Relaxed structures: R-3m KTbS2(10-14) on F-43m BAs(110)

3 cells of KTbS2(10-14) on 6 of BAs(110), with [20-2-1] along [1-1-1]; the film is strained by −3.3% and −4.2% in the plane and +1.6% along its normal. The learned potential PET-MAD placed the film on the substrate, for up to three pairs of terminations. DFT then relaxed up to 6 Å on each side of the interface, with the rest of the substrate held and the rest of the film rigid, and the same atoms of each slab alone.

The interface (84 As, 84 B, 21 K, 42 S and 21 Tb atoms), relaxed in r2SCAN+rVV10:
252
Lattice="6.7606 4.7805 0 -6.7606 9.5609 0 0 0 57.6" pbc="T T F"
As -0.004 1.116 7.082
As -3.384 5.897 7.082
As -0.004 5.897 7.082
As 3.377 5.897 7.082
As -3.384 10.677 7.082
As -0.004 10.677 7.082
B 1.687 2.119 7.609
B -1.693 6.899 7.609
B 1.687 6.899 7.609
B 5.068 6.899 7.609
B -1.693 11.68 7.609
B 1.687 11.68 7.609
As -1.69 3.611 8.923
As 1.69 3.611 8.923
As 5.07 3.611 8.923
B -0.001 4.776 8.908
B 3.379 4.776 8.908
As -5.071 8.392 8.923
As -1.69 8.392 8.923
As 1.69 8.392 8.923
B -3.381 9.556 8.908
B -0.001 9.556 8.908
B 3.379 9.556 8.908
B -0.001 14.337 8.908
As 0.003 1.188 10.609
B 1.693 2.383 10.626
As -3.378 5.969 10.609
As 0.003 5.969 10.609
As 3.383 5.969 10.609
B -1.688 7.164 10.626
B 1.693 7.164 10.626
B 5.073 7.164 10.626
As -3.378 10.749 10.609
As 0.003 10.749 10.609
B -1.688 11.944 10.626
B 1.693 11.944 10.626
B 0 0 12.302
As -1.69 3.585 12.302
As 1.69 3.585 12.302
As 5.07 3.585 12.302
B -3.38 4.78 12.302
B 0 4.781 12.302
B 3.38 4.78 12.302
As -5.07 8.366 12.302
As -1.69 8.366 12.302
As 1.69 8.366 12.302
B -3.38 9.561 12.302
B 0 9.561 12.302
As 0 1.195 13.992
B -1.69 2.39 13.992
B 1.69 2.39 13.992
As -3.38 5.976 13.992
As 0 5.976 13.992
As 3.38 5.976 13.992
B -5.07 7.171 13.992
B -1.69 7.171 13.992
B 1.69 7.171 13.992
As -3.38 10.756 13.992
As 0 10.756 13.992
B -1.69 11.951 13.992
B 0 0 15.682
As -1.69 3.585 15.682
As 1.69 3.585 15.682
As 5.07 3.585 15.682
B -3.38 4.78 15.682
B 0 4.781 15.682
B 3.38 4.78 15.682
As -5.07 8.366 15.682
As -1.69 8.366 15.682
As 1.69 8.366 15.682
B -3.38 9.561 15.682
B 0 9.561 15.682
As 0 1.195 17.372
B -1.69 2.39 17.372
B 1.69 2.39 17.372
As -3.38 5.976 17.372
As 0 5.976 17.372
As 3.38 5.976 17.372
B -5.07 7.171 17.372
B -1.69 7.171 17.372
B 1.69 7.171 17.372
As -3.38 10.756 17.372
As 0 10.756 17.372
B -1.69 11.951 17.372
B 0 0 19.062
As -1.69 3.585 19.062
As 1.69 3.585 19.062
As 5.07 3.585 19.062
B -3.38 4.78 19.062
B 0 4.781 19.062
B 3.38 4.78 19.062
As -5.07 8.366 19.062
As -1.69 8.366 19.062
As 1.69 8.366 19.062
B -3.38 9.561 19.062
B 0 9.561 19.062
As 0 1.195 20.752
B -1.69 2.39 20.752
B 1.69 2.39 20.752
As -3.38 5.976 20.752
As 0 5.976 20.752
As 3.38 5.976 20.752
B -5.07 7.171 20.752
B -1.69 7.171 20.752
B 1.69 7.171 20.752
As -3.38 10.756 20.752
As 0 10.756 20.752
B -1.69 11.951 20.752
B 0 0 22.442
As -1.69 3.585 22.442
As 1.69 3.585 22.442
As 5.07 3.585 22.442
B -3.38 4.78 22.442
B 0 4.781 22.442
B 3.38 4.78 22.442
As -5.07 8.366 22.442
As -1.69 8.366 22.442
As 1.69 8.366 22.442
B -3.38 9.561 22.442
B 0 9.561 22.442
As 0 1.195 24.133
B -1.69 2.39 24.133
B 1.69 2.39 24.133
As -3.38 5.976 24.133
As 0 5.976 24.133
As 3.38 5.976 24.133
B -5.07 7.171 24.133
B -1.69 7.171 24.133
B 1.69 7.171 24.133
As -3.38 10.756 24.133
As 0 10.756 24.133
B -1.69 11.951 24.133
As -1.687 3.568 25.837
As 1.7 3.582 25.826
As 5.065 3.581 25.831
B 0.004 4.76 25.802
As -5.074 8.375 25.812
As -1.685 8.369 25.816
As 1.699 8.357 25.816
B 0.009 9.545 25.796
B 3.388 9.543 25.797
B -3.379 9.556 25.807
B -0.008 14.334 25.811
B 3.383 4.786 25.852
As 0.008 1.212 27.523
B 1.681 2.393 27.51
As -3.378 6.022 27.468
As 0.016 6 27.495
B 5.058 7.142 27.532
B -5.066 7.173 27.473
B -1.678 7.165 27.485
B 1.719 7.16 27.486
As -3.383 10.776 27.52
As 0.009 10.78 27.485
B -1.675 11.941 27.517
As 3.38 5.955 27.595
B 0.004 4.499 28.811
B -3.38 9.255 28.827
B 0.017 9.3 28.814
B 3.367 9.32 28.768
B 0.005 14.038 28.826
As 1.677 3.492 29.306
As -1.719 3.562 29.32
B 3.376 4.741 29.285
As -5.065 8.221 29.333
As -1.662 8.274 29.31
As 1.711 8.299 29.297
As -1.687 13.076 29.292
S 3.414 5.455 31.119
K 0.164 5.589 31.857
K 2.431 2.397 32.287
Tb 3.547 8.001 32.278
Tb 5.822 4.69 32.483
S -2.841 5.823 32.543
S 0.926 8.473 32.498
K -2.09 8.736 32.487
S -1.341 11.64 32.474
Tb 1.227 11.096 32.578
S -0.572 2.604 32.672
S -5.107 9.039 32.683
S 3.502 7.871 35.058
S 5.702 4.718 35.174
S 1.273 11.103 35.265
Tb -0.616 2.619 35.361
Tb -2.845 5.772 35.362
Tb -5.119 8.996 35.421
K 2.728 4.999 35.462
K 0.524 8.18 35.479
K -1.729 11.351 35.49
S 2.039 2.098 35.625
S -0.219 5.276 35.615
S -2.484 8.441 35.629
S -0.684 2.558 38.185
S -2.938 5.745 38.185
S -5.192 8.932 38.185
Tb 1.962 2.031 38.394
K 5.342 4.423 38.394
Tb -0.291 5.218 38.394
K 3.089 7.61 38.394
Tb -2.545 8.405 38.394
K 0.835 10.797 38.394
S 2.354 4.695 38.603
S 0.1 7.882 38.603
S -2.153 11.069 38.603
S 1.918 2.009 41.176
S -0.335 5.196 41.176
S -2.589 8.383 41.176
K -1.069 2.28 41.385
Tb 2.312 4.668 41.386
K -3.322 5.467 41.385
Tb 0.058 7.856 41.386
K -5.576 8.654 41.385
Tb -2.195 11.043 41.386
S 4.957 4.145 41.595
S 2.703 7.332 41.595
S 0.449 10.519 41.595
S 2.268 4.646 44.167
S 0.014 7.833 44.167
S -2.239 11.02 44.167
K 1.534 1.73 44.376
Tb 4.915 4.119 44.377
K -0.72 4.918 44.376
Tb 2.661 7.306 44.377
K -2.973 8.104 44.376
Tb 0.408 10.493 44.377
S 5.306 6.783 44.586
S 3.052 9.97 44.586
S 0.799 13.157 44.586
S 4.876 4.09 47.153
S 2.622 7.277 47.153
S 0.369 10.464 47.153
K 1.909 4.383 47.392
Tb 5.242 6.736 47.365
K -0.344 7.57 47.392
Tb 2.988 9.923 47.365
K -2.598 10.757 47.392
Tb 0.735 13.11 47.365
S 1.154 1.459 47.469
S -1.1 4.646 47.469
S -3.353 7.833 47.469
Tb 1.206 1.493 50.126
Tb -1.048 4.68 50.126
S 5.287 6.77 50.132
Tb -3.301 7.867 50.126
S 3.033 9.957 50.132
S 0.78 13.144 50.132
K 4.524 3.84 50.606
S 1.487 4.082 50.574
K 2.271 7.027 50.606
S -0.767 7.269 50.574
K 0.017 10.214 50.606
S -3.02 10.456 50.574

The strained slab of R-3m KTbS2(10-14) alone (21 K, 42 S and 21 Tb atoms), relaxed in r2SCAN+rVV10:
84
Lattice="6.7606 4.7805 0 -6.7606 9.5609 0 0 0 32" pbc="T T F"
K 2.354 2.304 6.766
S 3.133 5.245 6.795
K 0.1 5.491 6.766
S 0.88 8.432 6.795
K -2.154 8.678 6.766
S -1.374 11.619 6.795
S -0.654 2.568 7.242
S -2.907 5.755 7.242
S -5.161 8.942 7.242
Tb 5.678 4.655 7.251
Tb 3.425 7.842 7.251
Tb 1.171 11.029 7.251
S 5.721 4.686 9.899
S 3.467 7.872 9.899
S 1.214 11.059 9.899
Tb -0.608 2.6 10.016
K 2.718 4.952 9.991
Tb -2.862 5.787 10.016
K 0.465 8.14 9.991
Tb -5.116 8.974 10.016
K -1.789 11.326 9.991
S 2.014 2.064 10.22
S -0.24 5.251 10.22
S -2.493 8.438 10.22
S -0.679 2.556 12.798
S -2.933 5.743 12.798
S -5.186 8.93 12.798
Tb 1.968 2.029 13.008
K 5.348 4.421 13.007
Tb -0.286 5.215 13.008
K 3.094 7.608 13.007
Tb -2.539 8.402 13.008
K 0.841 10.795 13.007
S 2.359 4.692 13.217
S 0.105 7.879 13.217
S -2.148 11.066 13.217
S 1.924 2.006 15.789
S -0.33 5.193 15.789
S -2.583 8.38 15.789
K -1.064 2.277 15.998
Tb 2.317 4.666 15.999
K -3.317 5.465 15.998
Tb 0.064 7.853 15.999
K -5.571 8.652 15.998
Tb -2.19 11.04 15.999
S 4.962 4.143 16.208
S 2.708 7.33 16.208
S 0.455 10.517 16.208
S 2.273 4.643 18.78
S 0.02 7.83 18.78
S -2.234 11.017 18.78
K 1.539 1.728 18.989
Tb 4.92 4.116 18.99
K -0.714 4.915 18.989
Tb 2.666 7.303 18.99
K -2.968 8.102 18.989
Tb 0.413 10.49 18.99
S 5.311 6.78 19.199
S 3.058 9.967 19.199
S 0.804 13.154 19.199
S 4.881 4.088 21.766
S 2.628 7.275 21.766
S 0.374 10.462 21.766
K 1.915 4.38 22.006
Tb 5.247 6.734 21.979
K -0.339 7.567 22.006
Tb 2.994 9.921 21.979
K -2.592 10.754 22.006
Tb 0.74 13.108 21.979
S 1.159 1.456 22.083
S -1.094 4.643 22.083
S -3.348 7.83 22.083
Tb 1.211 1.49 24.739
Tb -1.042 4.677 24.739
S 5.292 6.767 24.745
Tb -3.296 7.864 24.739
S 3.039 9.954 24.745
S 0.785 13.141 24.745
K 4.53 3.837 25.22
S 1.492 4.08 25.187
K 2.276 7.024 25.22
S -0.762 7.266 25.187
K 0.023 10.211 25.22
S -3.015 10.453 25.187
